Relaxed structures: Pm-3m ScAl3(100) on Fm-3m Al(100)

8 cells of ScAl3(100) on 17 of Al(100), with [01-1] along [03-5]; the film is strained by +0.5% and +0.5% in the plane and −0.1% along its normal. The learned potential PET-MAD placed the film on the substrate, for up to three pairs of terminations. DFT then relaxed up to 6 Å on each side of the interface, with the rest of the substrate held and the rest of the film rigid, and the same atoms of each slab alone.

The interface (174 Al and 24 Sc atoms), relaxed in r2SCAN+rVV10:
198
Lattice="2.8127 11.2508 0 -11.2508 2.8127 0 0 0 35.84" pbc="T T F"
Al -4.221 1.403 6.619
Al -1.409 1.403 6.619
Al -9.847 4.216 6.619
Al -7.034 4.216 6.619
Al -4.221 4.216 6.619
Al -1.409 4.216 6.619
Al -9.847 7.028 6.619
Al -7.034 7.028 6.619
Al -4.221 7.028 6.619
Al -1.409 7.028 6.619
Al 1.404 7.028 6.619
Al -7.034 9.841 6.619
Al -4.221 9.841 6.619
Al -1.409 9.841 6.619
Al 1.404 9.841 6.619
Al -7.034 12.654 6.619
Al -4.221 12.654 6.619
Al -8.441 2.811 8.649
Al -5.628 2.811 8.649
Al -2.815 2.811 8.649
Al -0.002 2.811 8.649
Al -8.441 5.624 8.649
Al -5.628 5.624 8.649
Al -2.815 5.624 8.649
Al -0.002 5.624 8.649
Al -8.441 8.436 8.649
Al -5.628 8.436 8.649
Al -2.815 8.436 8.649
Al -0.002 8.436 8.649
Al -8.441 11.249 8.649
Al -5.628 11.249 8.649
Al -2.815 11.249 8.649
Al -0.003 11.249 8.649
Al 2.81 11.249 8.649
Al -4.219 1.406 10.663
Al -1.407 1.406 10.663
Al -9.845 4.219 10.663
Al -7.032 4.219 10.663
Al -4.219 4.219 10.663
Al -1.407 4.219 10.663
Al -9.845 7.032 10.663
Al -7.032 7.032 10.663
Al -4.219 7.032 10.663
Al -1.407 7.032 10.663
Al 1.406 7.032 10.663
Al -7.032 9.844 10.663
Al -4.219 9.844 10.663
Al -1.407 9.844 10.663
Al 1.406 9.844 10.663
Al -7.032 12.657 10.663
Al -4.219 12.657 10.663
Al -8.438 2.811 12.595
Al -5.598 2.829 12.616
Al -0.058 2.855 12.624
Al -8.456 5.654 12.614
Al -5.585 5.682 12.626
Al -8.482 11.194 12.626
Al -5.607 11.223 12.616
Al -2.757 11.209 12.628
Al 2.783 11.232 12.615
Al -2.823 2.831 12.656
Al -2.802 5.65 12.699
Al -0.025 5.638 12.699
Al -8.459 8.429 12.657
Al -5.607 8.448 12.657
Al -2.79 8.427 12.701
Al -0.014 8.415 12.701
Al 0.008 11.23 12.658
Al -9.932 4.252 14.448
Al -7.001 4.305 14.454
Al -7.065 12.568 14.454
Al -4.131 12.627 14.459
Al -1.425 1.323 14.63
Al -4.198 1.491 14.631
Al -7.121 7.051 14.63
Al -6.953 9.825 14.63
Al -4.291 4.319 14.668
Al -9.947 6.96 14.667
Al 1.477 9.745 14.671
Al -4.123 9.917 14.671
Al -1.526 4.167 14.77
Al 1.453 6.913 14.774
Al -1.413 7.031 14.809
Al -4.278 7.152 14.774
Al -1.289 9.897 14.778
Al -8.448 2.817 16.041
Al -0.247 5.323 16.866
Al -3.131 5.861 16.867
Al 0.29 8.206 16.865
Al -2.593 8.743 16.866
Al -1.06 2.525 17.006
Al -3.783 3.05 16.967
Al -6.385 3.975 17.003
Al -9.614 4.885 16.996
Al -5.93 6.669 17.006
Al -8.685 7.491 16.963
Al -5.404 9.391 16.963
Al -8.159 10.215 17.003
Al 0.931 11.02 16.96
Al -1.793 11.546 17.003
Al -4.489 11.995 17.001
Al -7.713 12.914 16.995
Sc -8.456 2.817 18.928
Al -0.032 0.731 18.989
Al -5.629 2.088 18.991
Al -2.103 4.222 18.985
Al -7.727 5.643 18.989
Al 1.391 6.355 18.982
Sc -1.422 7.035 18.987
Al -4.234 7.716 18.985
Al -0.743 9.847 18.982
Al -6.37 11.24 18.99
Sc -2.83 1.409 19.088
Sc 0.692 3.566 19.076
Sc -4.892 4.921 19.079
Sc -7.047 8.442 19.088
Sc 2.046 9.15 19.075
Sc -3.537 10.504 19.077
Al -6.706 3.858 21.038
Al -9.497 4.566 21.037
Al -4.601 12.317 21.038
Al -7.392 13.025 21.037
Al -1.064 2.469 21.068
Al -3.879 3.163 21.071
Al -0.372 5.294 21.06
Al -3.164 5.985 21.061
Al -5.989 6.676 21.068
Al -8.802 7.393 21.07
Al 0.318 8.086 21.059
Al -2.473 8.777 21.06
Al -5.295 9.491 21.071
Al -8.108 10.207 21.067
Al 1.032 10.907 21.07
Al -1.782 11.601 21.068
Al -0.013 0.709 23.101
Sc -2.83 1.41 23.092
Al -5.647 2.111 23.101
Sc -8.456 2.816 23.088
Sc 0.69 3.521 23.088
Al -2.124 4.225 23.11
Sc -4.938 4.921 23.088
Al -7.75 5.625 23.102
Al 1.387 6.336 23.109
Sc -1.423 7.035 23.097
Al -4.234 7.735 23.11
Sc -7.049 8.442 23.092
Sc 2.09 9.149 23.087
Al -0.724 9.846 23.11
Sc -3.537 10.549 23.088
Al -6.349 11.259 23.101
Al -1.072 2.467 25.145
Al -3.886 3.166 25.146
Al -6.697 3.873 25.145
Al -9.512 4.573 25.146
Al -0.37 5.276 25.146
Al -3.181 5.983 25.145
Al -5.996 6.682 25.146
Al -8.807 7.389 25.145
Al 0.335 8.092 25.145
Al -2.48 8.792 25.146
Al -5.291 9.499 25.145
Al -8.105 10.198 25.146
Al 1.036 10.901 25.146
Al -1.775 11.608 25.145
Al -4.589 12.307 25.146
Al -7.4 13.014 25.145
Al -0.019 0.706 27.227
Sc -2.832 1.409 27.169
Al -5.644 2.113 27.227
Sc -8.458 2.815 27.169
Sc 0.683 3.519 27.169
Al -2.128 4.222 27.227
Sc -4.942 4.925 27.169
Al -7.753 5.628 27.227
Al 1.388 6.332 27.227
Sc -1.426 7.034 27.169
Al -4.237 7.738 27.227
Sc -7.051 8.441 27.169
Sc 2.09 9.144 27.169
Al -0.722 9.848 27.227
Sc -3.536 10.55 27.169
Al -6.347 11.254 27.227
Al -1.073 2.467 29.259
Al -3.885 3.169 29.26
Al -6.698 3.873 29.259
Al -9.51 4.576 29.26
Al -0.369 5.279 29.26
Al -3.183 5.983 29.259
Al -5.995 6.685 29.26
Al -8.808 7.389 29.259
Al 0.333 8.092 29.259
Al -2.479 8.795 29.26
Al -5.292 9.498 29.259
Al -8.104 10.201 29.26
Al 1.037 10.904 29.26
Al -1.776 11.608 29.259
Al -4.588 12.311 29.26
Al -7.402 13.014 29.259

The strained slab of Pm-3m ScAl3(100) alone (72 Al and 24 Sc atoms), relaxed in r2SCAN+rVV10:
96
Lattice="2.8127 11.2508 0 -11.2508 2.8127 0 0 0 24" pbc="T T F"
Sc -2.833 1.41 6.84
Sc -8.458 2.817 6.84
Sc 0.683 3.52 6.84
Sc -4.942 4.926 6.84
Sc -1.426 7.036 6.84
Sc -7.052 8.442 6.84
Sc 2.089 9.145 6.84
Sc -3.536 10.552 6.84
Al -0.02 0.707 6.954
Al -5.645 2.113 6.954
Al -2.13 4.223 6.954
Al -7.755 5.629 6.954
Al 1.386 6.332 6.954
Al -4.239 7.739 6.954
Al -0.723 9.848 6.954
Al -6.349 11.255 6.954
Al -1.075 2.465 8.889
Al -3.888 3.168 8.889
Al -6.7 3.871 8.889
Al -9.513 4.574 8.889
Al -0.372 5.278 8.889
Al -3.184 5.981 8.889
Al -5.997 6.684 8.889
Al -8.81 7.387 8.889
Al 0.332 8.09 8.889
Al -2.481 8.793 8.889
Al -5.294 9.497 8.889
Al -8.107 10.2 8.889
Al 1.035 10.903 8.889
Al -1.778 11.606 8.889
Al -4.591 12.309 8.889
Al -7.403 13.013 8.889
Al -0.02 0.707 10.971
Sc -2.833 1.41 10.957
Al -5.646 2.113 10.971
Sc -8.458 2.816 10.957
Sc 0.683 3.519 10.957
Al -2.13 4.223 10.971
Sc -4.942 4.926 10.957
Al -7.755 5.629 10.971
Al 1.386 6.332 10.971
Sc -1.426 7.035 10.957
Al -4.239 7.739 10.971
Sc -7.051 8.442 10.957
Sc 2.09 9.145 10.957
Al -0.723 9.848 10.971
Sc -3.536 10.551 10.957
Al -6.349 11.254 10.971
Al -1.074 2.466 13.007
Al -3.889 3.166 13.007
Al -6.699 3.873 13.007
Al -9.514 4.572 13.007
Al -0.373 5.275 13.007
Al -3.183 5.982 13.007
Al -5.998 6.682 13.007
Al -8.809 7.389 13.007
Al 0.332 8.092 13.007
Al -2.482 8.791 13.007
Al -5.293 9.498 13.007
Al -8.107 10.198 13.007
Al 1.034 10.901 13.007
Al -1.777 11.608 13.007
Al -4.592 12.307 13.007
Al -7.402 13.014 13.007
Sc -2.835 1.409 15.031
Sc -8.46 2.815 15.031
Sc 0.681 3.518 15.031
Sc -4.944 4.925 15.031
Sc -1.428 7.034 15.031
Sc -7.054 8.44 15.031
Sc 2.088 9.144 15.031
Sc -3.538 10.55 15.031
Al -0.021 0.706 15.089
Al -5.646 2.112 15.089
Al -2.13 4.222 15.089
Al -7.756 5.628 15.089
Al 1.386 6.331 15.089
Al -4.24 7.738 15.089
Al -0.724 9.847 15.089
Al -6.349 11.253 15.089
Al -1.075 2.466 17.12
Al -3.887 3.169 17.122
Al -6.701 3.873 17.12
Al -9.513 4.575 17.122
Al -0.371 5.279 17.122
Al -3.185 5.982 17.12
Al -5.997 6.685 17.122
Al -8.81 7.388 17.12
Al 0.331 8.092 17.12
Al -2.481 8.794 17.122
Al -5.294 9.498 17.12
Al -8.106 10.201 17.122
Al 1.035 10.904 17.122
Al -1.778 11.608 17.12
Al -4.59 12.31 17.122
Al -7.404 13.014 17.12

The interface (174 Al and 24 Sc atoms), relaxed in r2SCAN+rVV10:
198
Lattice="2.8127 11.2508 0 -11.2508 2.8127 0 0 0 35.84" pbc="T T F"
Al -4.221 1.403 6.685
Al -1.409 1.403 6.685
Al -9.847 4.216 6.685
Al -7.034 4.216 6.685
Al -4.221 4.216 6.685
Al -1.409 4.216 6.685
Al -9.847 7.028 6.685
Al -7.034 7.028 6.685
Al -4.221 7.028 6.685
Al -1.409 7.028 6.685
Al 1.404 7.028 6.685
Al -7.034 9.841 6.685
Al -4.221 9.841 6.685
Al -1.409 9.841 6.685
Al 1.404 9.841 6.685
Al -7.034 12.654 6.685
Al -4.221 12.654 6.685
Al -8.441 2.811 8.715
Al -5.628 2.811 8.715
Al -2.815 2.811 8.715
Al -0.002 2.811 8.715
Al -8.441 5.624 8.715
Al -5.628 5.624 8.715
Al -2.815 5.624 8.715
Al -0.002 5.624 8.715
Al -8.441 8.436 8.715
Al -5.628 8.436 8.715
Al -2.815 8.436 8.715
Al -0.002 8.436 8.715
Al -8.441 11.249 8.715
Al -5.628 11.249 8.715
Al -2.815 11.249 8.715
Al -0.003 11.249 8.715
Al 2.81 11.249 8.715
Al -4.219 1.406 10.729
Al -1.407 1.406 10.729
Al -9.845 4.219 10.729
Al -7.032 4.219 10.729
Al -4.219 4.219 10.729
Al -1.407 4.219 10.729
Al -9.845 7.032 10.729
Al -7.032 7.032 10.729
Al -4.219 7.032 10.729
Al -1.407 7.032 10.729
Al 1.406 7.032 10.729
Al -7.032 9.844 10.729
Al -4.219 9.844 10.729
Al -1.407 9.844 10.729
Al 1.406 9.844 10.729
Al -7.032 12.657 10.729
Al -4.219 12.657 10.729
Al -11.237 2.844 12.703
Al -8.428 2.827 12.742
Al -5.643 2.812 12.718
Al -2.826 2.798 12.716
Al 0.032 2.816 12.715
Al -8.413 5.612 12.713
Al -5.625 5.594 12.726
Al -2.812 5.585 12.699
Al 0.036 5.616 12.699
Al -8.401 8.432 12.707
Al -5.619 8.424 12.71
Al -2.83 8.411 12.703
Al -0.006 8.448 12.703
Al -8.429 11.288 12.704
Al -5.634 11.27 12.708
Al -2.85 11.259 12.712
Al -0.024 11.263 12.703
Al 1.46 7.054 14.642
Al -4.282 1.406 14.708
Al -1.405 1.424 14.67
Al -4.219 4.177 14.745
Al -1.364 4.184 14.661
Al -9.765 7.024 14.705
Al -7.001 7.002 14.722
Al -4.228 6.954 14.685
Al -1.405 6.982 14.65
Al -4.243 9.831 14.68
Al -7.016 9.878 14.664
Al -1.471 9.854 14.655
Al 1.404 9.902 14.665
Al -7.032 12.722 14.726
Al -9.808 4.246 14.764
Al -7.012 4.207 14.823
Al -4.248 12.662 14.77
Al -0.043 8.456 16.471
Al 0.169 5.671 16.579
Al -2.819 8.245 16.598
Al -5.583 8.393 16.643
Al -0.157 11.244 16.619
Al -0.147 0.15 16.738
Al -2.774 2.721 16.688
Al 0.086 2.924 16.721
Al -2.604 5.479 16.686
Al -8.301 8.615 16.689
Al -5.749 11.253 16.712
Al -8.524 11.433 16.658
Al -2.996 11.034 16.789
Al -5.648 2.632 16.879
Al -8.536 2.885 16.876
Al -5.418 5.511 16.867
Al -8.286 5.771 16.878
Al -6.929 4.167 18.849
Al -4.064 3.632 18.872
Al -9.796 4.674 18.859
Al -3.51 6.438 18.925
Al -6.335 7.026 18.902
Al -9.225 7.556 18.891
Al -1.781 11.992 18.9
Al -4.649 12.547 18.865
Al -7.498 13.094 18.881
Al -1.312 2.708 18.991
Al -0.734 5.53 18.982
Al 0.178 8.326 19.013
Al -2.628 9.199 18.995
Al -5.435 9.769 18.951
Al -8.271 10.317 18.987
Al 0.959 11.13 18.973
Al -8.64 3.053 20.937
Sc -0.193 0.939 21.026
Al -3.004 1.696 21
Sc -5.815 2.414 20.973
Al 0.438 3.76 20.988
Sc -2.372 4.517 21.034
Al -5.173 5.238 20.951
Sc -7.999 5.877 20.975
Sc 1.164 6.561 21.03
Al -1.641 7.329 20.99
Sc -4.454 8.042 21.034
Al -7.271 8.688 20.998
Al 1.923 9.373 20.988
Sc -0.883 10.138 21.032
Al -3.694 10.848 20.983
Sc -6.513 11.497 21.017
Al -1.274 2.73 23.047
Al -4.095 3.445 23.044
Al -6.902 4.141 23.027
Al -9.71 4.83 23.04
Al -0.584 5.542 23.047
Al -3.396 6.263 23.046
Al -6.21 6.946 23.038
Al -9.016 7.639 23.041
Al 0.137 8.353 23.043
Al -2.671 9.071 23.045
Al -8.305 10.458 23.044
Al 0.852 11.167 23.049
Al -1.97 11.887 23.04
Al -4.774 12.585 23.034
Al -7.586 13.265 23.042
Al -5.489 9.768 23.052
Sc -0.218 0.974 25.081
Al -3.031 1.677 25.09
Sc -5.844 2.38 25.081
Al -8.656 3.083 25.09
Al 0.485 3.786 25.09
Sc -2.328 4.49 25.081
Al -5.14 5.192 25.09
Sc -7.953 5.896 25.081
Sc 1.188 6.599 25.081
Al -1.624 7.302 25.09
Sc -4.437 8.006 25.081
Al -7.25 8.708 25.09
Al 1.891 9.411 25.09
Sc -0.921 10.115 25.081
Al -3.734 10.818 25.09
Sc -6.547 11.522 25.081
Al -1.272 2.736 27.152
Al -4.086 3.441 27.151
Al -6.897 4.142 27.152
Al -9.711 4.847 27.151
Al -0.57 5.55 27.151
Al -3.381 6.252 27.152
Al -6.196 6.957 27.151
Al -9.007 7.658 27.152
Al 0.135 8.361 27.152
Al -2.68 9.066 27.151
Al -5.491 9.768 27.152
Al -8.305 10.472 27.151
Al 0.836 11.176 27.151
Al -1.975 11.877 27.152
Al -4.789 12.582 27.151
Al -7.6 13.284 27.152
Sc -0.22 0.977 29.154
Al -3.03 1.682 29.176
Sc -5.845 2.384 29.154
Al -8.656 3.088 29.176
Al 0.485 3.792 29.176
Sc -2.329 4.493 29.154
Al -5.14 5.198 29.176
Sc -7.955 5.899 29.154
Sc 1.187 6.603 29.154
Al -1.624 7.307 29.176
Sc -4.439 8.009 29.154
Al -7.249 8.714 29.176
Al 1.892 9.417 29.176
Sc -0.923 10.119 29.154
Al -3.734 10.823 29.176
Sc -6.548 11.525 29.154

The strained slab of Pm-3m ScAl3(100) alone (72 Al and 24 Sc atoms), relaxed in r2SCAN+rVV10:
96
Lattice="2.8127 11.2508 0 -11.2508 2.8127 0 0 0 24" pbc="T T F"
Al -1.265 2.728 6.873
Al -4.078 3.431 6.873
Al -6.891 4.134 6.873
Al -9.704 4.838 6.873
Al -0.562 5.541 6.873
Al -3.375 6.244 6.873
Al -6.188 6.947 6.873
Al -9 7.65 6.873
Al 0.141 8.353 6.873
Al -2.672 9.056 6.873
Al -5.485 9.759 6.873
Al -8.297 10.463 6.873
Al 0.844 11.166 6.873
Al -1.969 11.869 6.873
Al -4.782 12.573 6.873
Al -7.594 13.275 6.873
Al -3.023 1.673 8.914
Al -8.649 3.079 8.914
Al 0.493 3.782 8.914
Al -5.133 5.189 8.914
Al -1.617 7.298 8.914
Al -7.242 8.705 8.914
Al 1.899 9.408 8.914
Al -3.727 10.814 8.914
Sc -0.21 0.97 8.952
Sc -5.836 2.376 8.952
Sc -2.32 4.486 8.952
Sc -7.945 5.892 8.952
Sc 1.196 6.595 8.952
Sc -4.43 8.002 8.952
Sc -0.913 10.111 8.952
Sc -6.539 11.517 8.952
Al -1.265 2.728 10.987
Al -4.078 3.431 10.987
Al -6.89 4.134 10.987
Al -9.703 4.837 10.987
Al -0.562 5.541 10.987
Al -3.375 6.243 10.987
Al -6.187 6.947 10.987
Al -9 7.65 10.987
Al 0.141 8.353 10.987
Al -2.671 9.056 10.987
Al -5.484 9.759 10.987
Al -8.297 10.463 10.987
Al 0.844 11.166 10.987
Al -1.968 11.869 10.987
Al -4.781 12.573 10.987
Al -7.593 13.275 10.987
Sc -0.21 0.97 13.027
Al -3.022 1.672 13.035
Sc -5.835 2.376 13.027
Al -8.648 3.078 13.035
Al 0.494 3.782 13.035
Sc -2.319 4.486 13.027
Al -5.132 5.188 13.035
Sc -7.945 5.892 13.027
Sc 1.196 6.595 13.027
Al -1.616 7.297 13.035
Sc -4.429 8.001 13.027
Al -7.241 8.704 13.035
Al 1.9 9.407 13.035
Sc -0.913 10.111 13.027
Al -3.725 10.813 13.035
Sc -6.538 11.517 13.027
Al -1.263 2.731 15.098
Al -4.077 3.436 15.097
Al -6.889 4.138 15.098
Al -9.703 4.843 15.097
Al -0.562 5.546 15.097
Al -3.373 6.247 15.098
Al -6.187 6.952 15.097
Al -8.998 7.654 15.098
Al 0.143 8.357 15.098
Al -2.671 9.062 15.097
Al -5.482 9.763 15.098
Al -8.296 10.468 15.097
Al 0.845 11.171 15.097
Al -1.966 11.873 15.098
Al -4.781 12.578 15.097
Al -7.592 13.279 15.098
Sc -0.211 0.973 17.1
Al -3.022 1.678 17.122
Sc -5.837 2.379 17.1
Al -8.647 3.084 17.122
Al 0.494 3.787 17.122
Sc -2.321 4.489 17.1
Al -5.131 5.193 17.122
Sc -7.946 5.895 17.1
Sc 1.195 6.598 17.1
Al -1.616 7.303 17.122
Sc -4.43 8.005 17.1
Al -7.241 8.709 17.122
Al 1.9 9.412 17.122
Sc -0.914 10.114 17.1
Al -3.725 10.819 17.122
Sc -6.54 11.52 17.1
